Mo3GaC2 (P63/mmc)

Mo3GaC2 was modelled from V3GaC2 (P63/mmc; itself a constructed crystal) by replacing V by Mo.

Method
The geometry is from r2SCAN (500 eV cutoff) under symmetry constraints. Values from the hybrid HSE06, PBEsol and the machine-learned potential PET-OMAD-S follow a separate relaxation.

Computing times, on virtual CPUs of a shared AMD EPYC server
Method | k-points | One run
r2SCAN | 13×13×2 | 48 s on 1 CPU
PBEsol | 13×13×2 | 29 s on 1 CPU
r2SCAN+SOC | 13×13×2 | 69 s on 2 CPUs
HSE06 | 12×12×2 | 40 s on 8 CPUs
PET-OMAD-S | n/a | under 1 s on 1 CPU
One run is the wall time to compute the 12-atom cell from scratch, at fixed geometry with those k-points, plus any analysis of its bands, orbitals and charges, which differs between methods.

The formation energy's elemental references include diamond-cubic C. HSE06 tends to make a metal's bands too wide and its moments too large, so a GGA is often nearer to measurement. The density of states is a broadened average over interpolated bands, and can be 20% or more from the value at the Fermi level itself.

Structure
The crystal is hexagonal (P63/mmc). Its primitive cell in POSCAR format:
Mo3GaC2
1.0
3.0686 0 0
-1.5343 2.6575 0
0 0 18.1999
C Mo Ga
4 6 2
Direct
0.3333 0.6667 0.5712
0.6667 0.3333 0.4288
0.6667 0.3333 0.0712
0.3333 0.6667 0.9288
0 0 0
0 0 0.5
0.3333 0.6667 0.132
0.6667 0.3333 0.868
0.6667 0.3333 0.632
0.3333 0.6667 0.368
0 0 0.25
0 0 0.75

Stability
At 0 K, PET-OMAD-S finds it unstable, with imaginary vibration in a supercell of 48 atoms (down to 54i cm⁻¹).

Properties
Formation energy (eV/atom): r2SCAN gives −0.063, HSE06 gives −0.022, PBEsol gives −0.103, PET-OMAD-S gives −0.117
Volume per atom (Å³): r2SCAN gives 12.37, HSE06 gives 12.19, PBEsol gives 12.15, PET-OMAD-S gives 12.05
Bulk modulus (GPa): PBEsol gives 238, PET-OMAD-S gives 213
Density of states within 0.4 eV of E_F (states/eV per atom): r2SCAN gives 0.65, HSE06 gives 0.54, PBEsol gives 0.66
Shear modulus (GPa): PBEsol gives 115, PET-OMAD-S gives 90
Debye temperature from elasticity (K): PBEsol gives 526, PET-OMAD-S gives 465

It has no band gap in r2SCAN, and the states at the Fermi level are mainly Mo d. It has none in HSE06 either.